Relaxed structures from a DFT study of these cases:
- W on In's site with added H near the interface of amorphous Al2O3 on bixbyite In2O3(001)
- W on In's site near the interface of amorphous Al2O3 on bixbyite In2O3(001)

They can include metastable forms and reference structures, such as a clean host or a free molecule. Learned potentials proposed many of the starting structures, and made any amorphous part.

A periodic cell (Al44In47O138W, charge +3), relaxed in HSE06:
230
Lattice="10.1571 0 0 0 10.1571 0 0 0 26.5713" pbc="T T T"
O 1.576 1.078 0.011
O 6.948 1.119 0.005
O 9.592 3.146 0.03
O 6.512 3.935 0.217
O 1.959 4.52 0.206
O 3.873 9.426 0.362
In 2.669 7.72 0.88
In 0.085 4.942 0.974
In 7.584 7.716 1.131
In 0.207 9.792 1.073
In 7.883 2.643 1.152
In 2.707 2.79 1.16
In 5.288 5.376 1.153
In 5.279 0.528 1.258
O 1.17 6.38 2.125
O 9.309 1.192 2.172
O 4.178 4.017 2.232
O 6.308 9.063 2.188
O 3.977 6.759 2.294
O 1.701 9.116 2.43
O 3.66 1.317 2.549
O 8.776 4.108 2.494
O 6.74 6.295 2.508
O 9.045 8.623 2.504
O 6.497 1.683 2.687
O 1.408 3.57 2.67
In 7.817 0.087 3.336
In 2.633 5.212 3.251
In 9.993 2.659 3.642
In 0.487 7.712 3.598
In 5.471 7.703 3.61
In 4.886 2.674 3.716
In 2.647 0.133 3.933
In 7.782 5.203 3.992
O 4.01 8.724 4.746
O 1.339 1.664 4.832
O 6.405 3.692 4.808
O 9.118 6.765 4.789
O 3.634 4.144 4.912
O 1.739 6.325 4.869
O 8.741 1.244 4.954
O 6.781 9.186 4.954
O 6.315 6.453 5.247
O 1.251 9.059 5.229
O 4.084 1.363 5.299
O 9.186 3.994 5.279
In 7.718 2.698 6.141
In 7.793 7.748 6.127
In 5.195 9.995 6.14
In 0.176 0.436 6.163
In 2.647 2.719 6.182
In 5.191 4.908 6.194
In 0.17 5.554 6.17
In 2.699 7.744 6.169
O 6.41 1.286 7.225
O 1.23 4.024 7.222
O 4.128 6.462 7.221
O 9.089 9.187 7.229
O 6.792 4.077 7.538
O 8.714 6.4 7.534
O 3.729 9.211 7.543
O 1.609 1.275 7.587
O 1.347 6.802 7.616
O 3.99 3.674 7.659
O 8.939 1.504 7.84
O 6.575 8.995 7.866
W 7.747 0.183 8.436
In 2.677 5.252 8.427
In 9.973 7.739 8.719
In 0.522 2.729 8.806
In 5.53 2.759 8.754
In 4.811 7.8 8.805
In 2.663 0.179 9.078
In 7.751 5.253 9.056
O 6.96 1.196 9.749
O 9.113 3.686 9.839
O 6.389 6.832 9.806
O 8.57 9.379 9.771
O 4.094 1.716 9.925
O 1.216 8.811 9.86
O 1.705 4.165 9.985
O 3.597 6.401 9.974
O 1.31 1.404 10.349
O 6.372 4.046 10.274
O 9.158 6.493 10.295
O 3.995 9.158 10.318
In 7.802 2.795 11.323
In 0.142 4.936 11.318
In 5.219 5.614 11.299
In 2.628 7.818 11.326
In 7.673 7.755 11.319
In 5.034 0.491 11.448
In 2.694 2.745 11.359
In 0.188 10.081 11.36
O 4.138 4.06 12.174
O 6.279 9.158 12.159
O 9.164 1.421 12.339
O 1.206 6.476 12.376
O 6.381 1.815 12.505
O 9.08 8.807 12.497
O 8.757 4.185 12.633
O 6.765 6.351 12.603
O 1.704 9.245 12.612
O 1.349 3.712 12.731
O 4.006 6.882 12.686
O 3.584 1.35 12.84
In 7.646 0.158 13.4
In 2.711 5.312 13.455
In 0.351 7.822 13.796
In 4.928 2.769 13.856
In 10.002 2.797 13.943
In 5.458 7.725 13.995
In 7.864 5.333 14.196
In 2.5 0.133 14.325
O 3.812 4.236 14.817
O 8.908 7.019 14.841
O 6.985 8.939 14.804
O 4.148 9.111 14.94
O 8.652 1.153 15.144
O 5.813 1.252 15.112
O 1.049 1.558 15.107
O 6.712 3.579 15.058
O 6.083 6.117 15.259
O 2.221 6.322 15.324
O 0.953 9.136 15.252
O 9.338 4.198 15.351
Al 7.241 2.013 15.779
Al 8.001 8.11 15.93
Al 4.764 0.196 16.044
Al 10.092 0.252 16.078
O 3.325 1.201 16.238
Al 6.045 4.713 16.288
Al 3.12 4.887 16.333
O 1.612 3.913 16.454
Al 1.902 2.131 16.769
Al 0.034 4.732 16.79
Al 1.762 7.102 16.86
O 9.117 9.091 16.903
O 4.653 4.047 17.149
O 0.139 6.458 17.242
O 7.049 7.603 17.315
O 7.493 4.856 17.39
O 0.616 1.098 17.541
O 7.309 2.087 17.53
O 5.644 9.967 17.486
O 3.022 6.09 17.701
O 1.456 8.496 17.932
Al 9.83 8.161 18.324
O 9.783 3.928 18.395
Al 7.494 6.306 18.389
O 2.429 2.814 18.517
Al 8.015 3.451 18.463
Al 5.878 8.404 18.46
Al 4.157 3.214 18.631
Al 6.51 0.856 18.701
O 4.184 8.171 18.883
O 5.981 6.493 19.235
Al 0.74 0.723 19.29
Al 2.589 8.742 19.264
O 4.988 1.789 19.371
Al 3.805 6.389 19.364
O 8.793 6.984 19.413
Al 1.112 3.583 19.498
O 6.835 9.419 19.541
O 9.746 9.524 19.599
O 6.898 3.911 19.715
O 4.234 4.562 19.744
O 2.432 0.257 19.752
O 7.7 1.463 19.997
O 2.207 7.26 20.117
O 0.289 2.175 20.226
O 1.842 4.722 20.64
Al 5.924 5.28 20.618
Al 8.226 9.87 20.642
Al 3.945 0.994 20.783
Al 6.519 2.565 20.935
O 4.403 6.363 21.194
Al 8.518 6.832 21.231
Al 1.573 6.315 21.449
O 3.102 2.411 21.54
Al 3.648 4.191 21.523
O 5.567 1.213 21.737
Al 9.346 2.285 21.672
O 7.284 5.716 21.69
O 5.466 3.93 21.811
O 7.86 8.412 21.782
O 3.742 9.491 21.777
O 10.02 6.179 21.944
O 9.164 0.541 22.027
O 7.81 2.979 22.095
Al 4.018 7.731 22.222
O 0.242 3.401 22.596
O 2.382 7.292 22.752
Al 1.915 2.796 22.946
O 1.477 0.934 22.97
Al 6.932 4.224 23.092
O 2.834 4.44 23.1
Al 2.934 10.146 23.199
Al 6.935 8.322 23.341
Al 10.151 0.042 23.405
Al 9.971 4.994 23.361
Al 5.719 1.186 23.486
O 5.227 7.748 23.526
O 0.134 8.538 23.948
O 6.886 10.027 24.004
O 4.096 0.914 24.132
O 8.443 4.713 24.127
O 6.18 2.717 24.189
O 6.125 5.384 24.176
O 7.963 7.417 24.426
O 0.905 5.842 24.502
Al 1.768 7.629 24.468
O 2.532 9.279 24.627
O 1.704 2.996 24.72
O 9.478 0.999 24.8
Al 4.868 6.375 24.905
Al 2.43 4.767 25.034
Al 7.519 5.84 25.208
Al 7.911 0.322 25.398
O 3.162 6.783 25.374
Al 9.468 7.783 25.397
Al 0.458 2.163 25.613
Al 5.328 3.215 25.642
O 4.225 4.607 25.59
Al 3.226 0.411 25.747
O 6.077 6.738 26.295
O 0.885 8.052 26.335
O 8.618 9.127 26.346
O 4.233 1.945 26.453
O 8.809 6.331 26.518

A periodic cell (Al44In47O138W, charge +2, net moment 1 μB), relaxed in HSE06:
230
Lattice="10.1571 0 0 0 10.1571 0 0 0 26.5713" pbc="T T T"
O 1.573 1.081 0.009
O 6.941 1.125 -0.002
O 9.583 3.15 0.028
O 6.503 3.936 0.219
O 1.951 4.505 0.2
O 3.871 9.425 0.361
In 2.666 7.721 0.899
In 0.089 4.931 1.002
In 7.591 7.714 1.145
In 0.207 9.794 1.085
In 7.878 2.643 1.161
In 2.707 2.79 1.177
In 5.301 5.381 1.181
In 5.275 0.527 1.265
O 1.177 6.385 2.128
O 9.306 1.196 2.166
O 4.177 4.016 2.237
O 6.31 9.062 2.181
O 3.984 6.759 2.302
O 1.705 9.118 2.429
O 3.654 1.319 2.55
O 8.769 4.109 2.499
O 6.749 6.297 2.517
O 9.052 8.626 2.503
O 6.492 1.683 2.681
O 1.393 3.584 2.667
In 7.817 0.089 3.347
In 2.636 5.214 3.275
In 0.489 7.714 3.617
In 5.483 7.711 3.633
In 4.886 2.672 3.734
In 9.989 2.661 3.663
In 2.65 0.134 3.953
In 7.783 5.203 4.019
O 1.337 1.67 4.836
O 6.41 3.688 4.81
O 9.116 6.768 4.792
O 4.01 8.721 4.752
O 8.744 1.25 4.942
O 3.638 4.139 4.917
O 1.736 6.328 4.876
O 6.775 9.178 4.934
O 1.257 9.067 5.221
O 4.077 1.352 5.292
O 9.187 3.995 5.286
O 6.32 6.45 5.254
In 0.166 0.438 6.179
In 2.652 2.712 6.202
In 7.723 2.689 6.167
In 5.199 4.904 6.215
In 0.162 5.561 6.196
In 2.694 7.75 6.188
In 7.791 7.76 6.152
In 5.207 9.996 6.16
O 6.39 1.311 7.191
O 1.232 4.023 7.226
O 4.125 6.461 7.221
O 9.106 9.164 7.19
O 6.795 4.094 7.537
O 8.716 6.387 7.535
O 3.716 9.212 7.539
O 1.624 1.27 7.583
O 1.341 6.805 7.626
O 3.998 3.671 7.666
O 8.962 1.529 7.857
O 6.548 8.965 7.863
W 7.744 0.177 8.413
In 2.677 5.25 8.437
In 9.959 7.767 8.732
In 0.508 2.715 8.803
In 5.546 2.734 8.759
In 4.828 7.806 8.798
In 2.667 0.177 9.088
In 7.755 5.253 9.064
O 6.882 1.247 9.76
O 9.114 3.688 9.843
O 6.395 6.827 9.806
O 8.646 9.294 9.773
O 4.047 1.729 9.93
O 1.274 8.791 9.864
O 1.702 4.156 9.987
O 3.609 6.4 9.973
O 1.282 1.394 10.348
O 6.369 4.06 10.281
O 9.169 6.473 10.305
O 4.029 9.162 10.315
In 7.795 2.762 11.284
In 0.138 4.928 11.316
In 5.232 5.615 11.293
In 2.645 7.827 11.319
In 7.687 7.783 11.276
In 0.152 10.049 11.311
In 5.088 0.518 11.39
In 2.684 2.73 11.356
O 4.133 4.063 12.174
O 6.282 9.163 12.166
O 9.163 1.406 12.335
O 1.215 6.468 12.38
O 6.39 1.821 12.526
O 9.077 8.8 12.52
O 8.751 4.161 12.629
O 6.78 6.375 12.595
O 1.688 9.242 12.608
O 1.351 3.704 12.738
O 4.013 6.886 12.685
O 3.598 1.343 12.835
In 7.655 0.157 13.393
In 2.721 5.307 13.44
In 4.928 2.767 13.84
In 0.355 7.824 13.785
In 9.992 2.785 13.925
In 5.479 7.744 13.961
In 7.87 5.337 14.171
In 2.507 0.125 14.298
O 3.833 4.249 14.819
O 8.917 7.014 14.849
O 6.988 8.953 14.813
O 4.151 9.11 14.942
O 5.808 1.265 15.127
O 1.052 1.546 15.1
O 6.719 3.584 15.055
O 8.657 1.151 15.151
O 9.345 4.195 15.346
O 6.098 6.135 15.251
O 2.221 6.315 15.322
O 0.977 9.113 15.271
Al 7.245 2.019 15.774
Al 7.999 8.105 15.923
Al 4.762 0.198 16.04
Al 10.101 0.244 16.07
O 3.326 1.202 16.248
Al 6.038 4.722 16.264
Al 3.121 4.901 16.324
O 1.621 3.914 16.456
Al 1.901 2.128 16.756
Al 0.044 4.741 16.774
Al 1.764 7.126 16.839
O 9.12 9.086 16.9
O 4.656 4.06 17.151
O 0.149 6.465 17.244
O 7.045 7.614 17.317
O 7.482 4.867 17.384
O 0.616 1.097 17.536
O 7.315 2.091 17.532
O 5.638 9.975 17.49
O 3.026 6.11 17.694
O 1.456 8.501 17.941
Al 9.832 8.154 18.316
Al 8.012 3.47 18.446
O 9.781 3.936 18.385
Al 7.483 6.313 18.384
O 2.428 2.811 18.518
Al 5.874 8.416 18.454
Al 4.154 3.216 18.621
Al 6.514 0.861 18.699
O 4.185 8.18 18.893
O 5.971 6.491 19.234
Al 0.739 0.72 19.282
Al 2.587 8.741 19.271
O 4.991 1.797 19.376
Al 3.81 6.393 19.356
O 8.786 6.981 19.41
Al 1.107 3.583 19.485
O 6.833 9.421 19.54
O 9.744 9.521 19.598
O 6.902 3.909 19.714
O 4.231 4.561 19.741
O 2.43 0.258 19.757
O 7.698 1.456 20.009
O 2.209 7.259 20.124
O 0.283 2.174 20.216
O 1.835 4.719 20.63
Al 5.921 5.277 20.616
Al 8.225 9.866 20.641
Al 3.942 0.994 20.781
Al 6.512 2.562 20.932
O 4.401 6.36 21.195
Al 8.516 6.829 21.228
O 3.098 2.411 21.537
Al 3.642 4.19 21.514
Al 1.576 6.309 21.454
O 5.561 1.213 21.74
Al 9.334 2.281 21.659
O 7.282 5.714 21.686
O 5.46 3.929 21.808
O 7.858 8.409 21.782
O 3.74 9.489 21.779
O 10.018 6.178 21.943
O 9.163 0.538 22.026
O 7.801 2.975 22.097
Al 4.015 7.728 22.225
O 0.231 3.399 22.584
O 2.379 7.292 22.757
Al 1.904 2.796 22.936
O 1.475 0.932 22.964
Al 6.927 4.222 23.095
O 2.817 4.445 23.084
Al 2.933 10.146 23.2
Al 6.932 8.32 23.344
Al 10.15 0.044 23.407
Al 9.968 4.991 23.36
Al 5.717 1.186 23.489
O 5.225 7.748 23.526
O 0.13 8.539 23.949
O 6.886 10.027 24.004
O 4.095 0.913 24.133
O 8.44 4.713 24.126
O 6.173 2.719 24.19
O 6.125 5.387 24.173
O 7.961 7.416 24.428
O 0.902 5.838 24.498
Al 1.766 7.63 24.479
O 2.528 9.282 24.628
O 1.692 2.997 24.708
O 9.476 1.003 24.799
Al 4.861 6.362 24.914
Al 2.421 4.763 25.033
Al 7.516 5.84 25.214
Al 7.91 0.324 25.402
O 3.159 6.782 25.379
Al 9.466 7.783 25.402
Al 0.455 2.168 25.618
Al 5.321 3.214 25.646
O 4.216 4.6 25.566
Al 3.222 0.413 25.752
O 6.074 6.729 26.298
O 0.887 8.049 26.331
O 8.618 9.13 26.346
O 4.227 1.946 26.454
O 8.809 6.331 26.521

A periodic cell (Al44In47O138W, charge +1, net moment 2 μB), relaxed in HSE06:
230
Lattice="10.1571 0 0 0 10.1571 0 0 0 26.5713" pbc="T T T"
O 1.57 1.091 0.003
O 9.572 3.165 0.018
O 6.492 3.947 0.209
O 1.942 4.495 0.196
O 3.86 9.43 0.36
In 2.657 7.726 0.92
In 0.09 4.928 1.025
In 7.595 7.716 1.149
In 0.205 9.798 1.091
In 7.871 2.65 1.159
In 2.708 2.792 1.194
In 5.311 5.388 1.206
In 5.269 0.53 1.266
O 9.303 1.202 2.142
O 1.179 6.393 2.135
O 4.18 4.016 2.243
O 6.307 9.062 2.157
O 3.987 6.761 2.308
O 1.704 9.123 2.434
O 8.76 4.112 2.497
O 6.759 6.301 2.52
O 9.057 8.627 2.492
O 3.649 1.32 2.556
O 6.487 1.688 2.663
O 1.381 3.596 2.665
In 7.816 0.092 3.342
In 2.639 5.217 3.295
In 0.481 7.722 3.638
In 5.495 7.724 3.648
In 9.985 2.658 3.673
In 4.896 2.665 3.752
In 2.652 0.133 3.98
In 7.785 5.204 4.04
O 1.341 1.676 4.844
O 6.425 3.671 4.825
O 9.106 6.781 4.807
O 4.005 8.714 4.759
O 8.747 1.252 4.903
O 3.643 4.129 4.918
O 1.731 6.333 4.881
O 6.774 9.169 4.89
O 6.316 6.436 5.246
O 1.245 9.078 5.229
O 4.092 1.335 5.298
O 9.198 4.004 5.276
In 0.147 0.458 6.207
In 2.666 2.7 6.22
In 7.757 2.686 6.206
In 5.207 4.893 6.227
In 0.158 5.565 6.213
In 2.684 7.756 6.205
In 7.761 7.761 6.192
In 5.229 9.974 6.189
O 6.395 1.311 7.213
O 1.243 4.023 7.225
O 4.119 6.449 7.214
O 9.112 9.155 7.213
O 8.733 6.365 7.548
O 3.689 9.202 7.545
O 1.66 1.266 7.588
O 6.79 4.109 7.55
O 1.342 6.804 7.639
O 8.996 1.603 7.745
O 4.009 3.661 7.673
O 6.522 8.869 7.731
W 7.748 0.165 8.408
In 2.681 5.241 8.441
In 9.953 7.771 8.748
In 0.491 2.691 8.782
In 5.567 2.716 8.765
In 4.86 7.804 8.77
In 2.676 0.166 9.097
In 7.765 5.246 9.076
O 6.86 1.24 9.838
O 6.408 6.823 9.818
O 8.671 9.265 9.848
O 4.04 1.727 9.93
O 9.121 3.675 9.854
O 1.302 8.772 9.881
O 1.708 4.131 9.987
O 3.628 6.392 9.967
O 6.376 4.056 10.294
O 9.183 6.452 10.319
O 4.064 9.157 10.313
O 1.27 1.372 10.352
In 5.159 0.528 11.342
In 2.685 2.701 11.35
In 7.801 2.734 11.276
In 0.146 4.9 11.307
In 5.247 5.611 11.283
In 2.67 7.824 11.306
In 7.713 7.788 11.272
In 0.132 10.017 11.3
O 4.136 4.053 12.17
O 6.295 9.153 12.192
O 9.175 1.387 12.354
O 1.235 6.446 12.351
O 6.41 1.82 12.563
O 8.764 4.136 12.637
O 6.798 6.37 12.594
O 9.096 8.78 12.576
O 1.683 9.214 12.644
O 4.028 6.886 12.681
O 3.62 1.328 12.838
O 1.364 3.672 12.752
In 7.673 0.149 13.406
In 2.736 5.289 13.407
In 4.933 2.763 13.836
In 0.392 7.776 13.789
In 10 2.754 13.928
In 5.508 7.75 13.935
In 7.885 5.325 14.161
In 2.546 0.09 14.285
O 3.876 4.295 14.822
O 6.992 8.96 14.834
O 8.929 7.002 14.853
O 4.171 9.094 14.967
O 1.062 1.449 15.087
O 6.728 3.587 15.059
O 8.678 1.139 15.171
O 5.815 1.275 15.15
O 6.13 6.157 15.249
O 2.154 6.3 15.256
O 9.363 4.181 15.35
O 1.095 8.95 15.4
Al 7.263 2.021 15.778
Al 7.999 8.087 15.922
Al 4.777 0.199 16.05
Al 10.143 0.194 16.089
Al 6.016 4.733 16.239
O 3.34 1.203 16.26
Al 3.097 4.955 16.302
O 1.635 3.904 16.438
Al 1.718 7.295 16.692
Al 1.914 2.121 16.758
Al 0.074 4.776 16.755
O 9.13 9.071 16.895
O 4.64 4.091 17.151
O 0.161 6.507 17.223
O 7.048 7.631 17.33
O 7.464 4.88 17.372
O 0.623 1.096 17.536
O 7.325 2.096 17.54
O 5.638 9.982 17.509
O 3.013 6.211 17.614
O 1.437 8.541 17.979
Al 9.834 8.134 18.326
Al 8.009 3.498 18.424
O 9.784 3.963 18.366
Al 7.473 6.317 18.38
O 2.422 2.812 18.514
Al 5.869 8.42 18.47
Al 4.147 3.228 18.605
Al 6.518 0.869 18.706
O 4.179 8.2 18.92
O 5.967 6.511 19.235
Al 0.728 0.71 19.28
Al 3.771 6.407 19.317
Al 2.576 8.748 19.292
O 4.992 1.819 19.378
O 8.782 6.969 19.413
Al 1.092 3.583 19.47
O 6.825 9.428 19.555
O 9.725 9.52 19.604
O 6.901 3.923 19.704
O 4.208 4.584 19.713
O 2.421 0.269 19.772
O 7.692 1.459 20.025
O 2.194 7.255 20.125
O 0.264 2.175 20.199
O 1.819 4.721 20.61
Al 5.902 5.294 20.605
Al 8.216 9.866 20.649
Al 3.93 1.006 20.781
Al 6.492 2.574 20.921
O 4.378 6.359 21.189
Al 8.509 6.826 21.229
O 3.085 2.425 21.528
Al 3.622 4.209 21.492
Al 1.573 6.301 21.463
Al 9.307 2.284 21.638
O 5.545 1.223 21.739
O 7.266 5.718 21.683
O 5.439 3.939 21.787
O 7.853 8.406 21.786
O 3.732 9.492 21.778
O 10.01 6.175 21.944
O 9.154 0.543 22.029
O 7.78 2.983 22.091
Al 4.005 7.73 22.221
O 0.208 3.398 22.567
O 2.368 7.304 22.759
Al 1.885 2.805 22.917
O 1.471 0.937 22.955
Al 6.913 4.231 23.087
O 2.777 4.47 23.053
Al 2.927 10.149 23.201
Al 6.923 8.321 23.346
Al 10.145 0.053 23.409
Al 9.958 4.988 23.36
Al 5.71 1.192 23.487
O 5.215 7.752 23.521
O 0.12 8.547 23.949
O 6.882 10.032 23.998
O 4.09 0.915 24.132
O 8.427 4.716 24.121
O 6.158 2.73 24.18
O 6.117 5.396 24.164
O 7.952 7.417 24.428
O 0.889 5.842 24.498
Al 1.757 7.638 24.488
O 2.517 9.291 24.628
O 1.676 3.008 24.688
O 9.472 1.013 24.797
Al 4.847 6.352 24.919
Al 2.403 4.767 25.031
Al 7.504 5.84 25.218
Al 7.907 0.33 25.4
O 3.148 6.784 25.38
Al 9.457 7.785 25.403
O 4.197 4.594 25.531
Al 0.45 2.18 25.62
Al 5.308 3.218 25.642
Al 3.213 0.42 25.755
O 6.061 6.721 26.296
O 0.884 8.05 26.326
O 8.613 9.135 26.34
O 4.218 1.951 26.453
O 8.802 6.334 26.519
O 6.929 1.14 26.553

A periodic cell (Al44HIn47O138W, charge +4), relaxed in r2SCAN:
231
Lattice="10.1571 0 0 0 10.1571 0 0 0 26.5713" pbc="T T T"
O 1.592 1.056 0.002
O 6.953 1.117 0
O 9.617 3.135 0.021
O 6.573 3.968 0.157
O 1.984 4.558 0.217
O 3.886 9.397 0.352
In 0.083 4.951 0.942
In 2.663 7.692 0.852
In 0.203 9.775 1.042
In 7.894 2.646 1.134
In 2.709 2.783 1.129
In 5.265 5.36 1.099
In 7.572 7.71 1.109
In 5.284 0.518 1.253
O 1.167 6.371 2.115
O 9.317 1.181 2.16
O 4.192 3.997 2.214
O 6.306 9.06 2.2
O 3.968 6.741 2.274
O 1.7 9.1 2.406
O 8.788 4.105 2.478
O 6.729 6.272 2.479
O 9.034 8.613 2.494
O 3.668 1.305 2.554
O 6.511 1.693 2.681
O 1.426 3.544 2.661
In 2.636 5.199 3.227
In 7.821 0.086 3.328
In 9.998 2.649 3.617
In 0.485 7.704 3.575
In 5.458 7.665 3.569
In 4.897 2.676 3.7
In 2.621 0.122 3.898
In 7.781 5.201 3.96
O 3.982 8.692 4.704
O 1.339 1.646 4.822
O 6.413 3.699 4.819
O 9.125 6.756 4.77
O 3.636 4.136 4.906
O 1.746 6.307 4.859
O 8.73 1.245 4.966
O 6.798 9.186 4.975
O 6.319 6.468 5.235
O 1.236 9.042 5.223
O 4.114 1.371 5.339
O 9.213 3.999 5.253
In 7.827 7.74 6.106
In 5.147 9.856 6.101
In 0.161 0.419 6.154
In 2.61 2.728 6.167
In 7.769 2.758 6.16
In 5.194 4.927 6.189
In 0.18 5.551 6.156
In 2.684 7.722 6.161
H 5.356 1.906 6.429
O 6.066 1.558 7.028
O 1.208 4.016 7.227
O 4.146 6.476 7.226
O 9.107 9.168 7.286
O 8.727 6.406 7.528
O 3.698 9.196 7.541
O 1.563 1.27 7.593
O 6.789 4.119 7.566
O 1.367 6.781 7.615
O 3.969 3.683 7.651
O 8.82 1.524 7.81
O 6.537 9.142 7.88
In 2.68 5.246 8.439
W 7.811 0.13 8.549
In 10.021 7.705 8.734
In 0.51 2.734 8.826
In 5.478 2.851 8.842
In 4.795 7.804 8.833
In 2.647 0.195 9.091
In 7.741 5.291 9.072
O 6.868 1.231 9.65
O 9.091 3.685 9.845
O 6.407 6.889 9.824
O 1.223 8.816 9.872
O 8.638 9.425 9.865
O 4.057 1.744 9.962
O 1.7 4.163 9.991
O 3.605 6.392 9.987
O 6.364 4.099 10.325
O 9.148 6.504 10.3
O 3.993 9.175 10.321
O 1.287 1.408 10.371
In 0.141 4.943 11.326
In 5.203 5.647 11.347
In 2.624 7.822 11.336
In 2.674 2.759 11.397
In 7.796 2.83 11.362
In 7.696 7.733 11.402
In 0.23 10.081 11.45
In 5 0.495 11.493
O 4.122 4.082 12.222
O 6.291 9.171 12.159
O 1.203 6.487 12.303
O 9.158 1.437 12.35
O 6.368 1.831 12.5
O 9.111 8.791 12.554
O 1.757 9.249 12.646
O 8.75 4.217 12.655
O 6.75 6.351 12.653
O 4.003 6.907 12.712
O 1.338 3.731 12.762
O 3.567 1.38 12.883
In 7.658 0.16 13.413
In 2.662 5.359 13.496
In 4.917 2.823 13.873
In 0.432 7.758 13.902
In 9.979 2.827 13.97
In 5.427 7.742 14.053
In 7.862 5.364 14.237
In 2.47 0.176 14.366
O 6.95 8.979 14.835
O 3.808 4.34 14.869
O 8.88 7.053 14.88
O 4.107 9.122 14.994
O 5.782 1.282 15.109
O 6.703 3.603 15.063
O 1.912 6.595 15.104
O 8.635 1.188 15.151
O 1.04 1.641 15.155
O 0.876 9.258 15.245
O 6.059 6.134 15.305
O 9.331 4.229 15.385
Al 7.216 2.03 15.784
Al 7.988 8.155 15.95
Al 4.746 0.227 16.061
Al 10.043 0.308 16.113
O 3.317 1.248 16.276
Al 6.069 4.726 16.323
O 1.616 3.968 16.47
Al 3.206 4.742 16.466
Al 1.871 2.153 16.794
Al 0.024 4.769 16.823
Al 1.753 7.144 16.789
O 9.091 9.129 16.943
O 4.708 3.971 17.191
O 0.153 6.486 17.284
O 7.038 7.613 17.319
O 7.52 4.864 17.404
O 7.313 2.099 17.532
O 5.663 9.992 17.477
O 0.583 1.137 17.577
O 3.082 6.143 17.553
O 1.467 8.53 17.886
Al 9.843 8.158 18.325
O 9.795 3.939 18.422
Al 7.485 6.319 18.394
Al 5.88 8.434 18.439
O 2.436 2.844 18.518
Al 8.029 3.447 18.484
Al 6.536 0.857 18.699
Al 4.178 3.17 18.682
O 4.191 8.193 18.858
O 5.942 6.464 19.203
Al 2.588 8.75 19.228
Al 0.737 0.72 19.317
Al 3.86 6.409 19.325
O 5.002 1.758 19.391
O 8.778 6.989 19.419
Al 1.113 3.585 19.526
O 6.841 9.416 19.542
O 9.765 9.506 19.623
O 2.438 0.259 19.748
O 6.878 3.9 19.71
O 4.213 4.566 19.734
O 7.721 1.465 19.988
O 2.211 7.233 20.044
O 0.304 2.174 20.254
Al 5.92 5.27 20.617
Al 8.23 9.864 20.65
O 1.845 4.713 20.675
Al 3.957 0.972 20.794
Al 6.529 2.551 20.939
O 4.417 6.372 21.182
Al 8.514 6.832 21.232
Al 1.559 6.334 21.406
O 3.112 2.404 21.54
Al 3.645 4.194 21.533
O 5.588 1.193 21.741
Al 9.364 2.287 21.696
O 7.278 5.715 21.685
O 5.463 3.919 21.805
O 7.86 8.41 21.785
O 3.747 9.482 21.771
O 10.016 6.176 21.934
O 9.159 0.54 22.034
O 7.824 2.985 22.086
Al 4.025 7.728 22.213
O 0.264 3.393 22.626
O 2.374 7.291 22.714
O 1.48 0.927 22.976
Al 1.942 2.785 22.969
Al 6.931 4.216 23.085
O 2.875 4.426 23.134
Al 2.933 10.13 23.196
Al 6.941 8.307 23.342
Al 10.152 0.028 23.399
Al 9.967 4.991 23.357
Al 5.726 1.164 23.488
O 5.224 7.748 23.526
O 0.129 8.52 23.93
O 6.89 10.008 24.008
O 4.097 0.9 24.128
O 8.441 4.689 24.124
O 6.192 2.701 24.176
O 6.111 5.369 24.165
O 7.96 7.375 24.415
Al 1.758 7.611 24.436
O 0.895 5.84 24.5
O 2.536 9.252 24.62
O 1.74 2.985 24.748
O 9.486 0.986 24.799
Al 4.878 6.396 24.88
Al 2.455 4.776 25.035
Al 7.509 5.793 25.22
O 3.158 6.752 25.33
Al 7.915 0.314 25.393
Al 9.463 7.75 25.376
Al 0.471 2.145 25.601
Al 5.352 3.203 25.631
O 4.247 4.595 25.634
Al 3.236 0.387 25.739
O 6.07 6.757 26.278
O 0.878 8.03 26.321
O 8.614 9.107 26.327
O 4.255 1.931 26.45
O 8.804 6.311 26.514
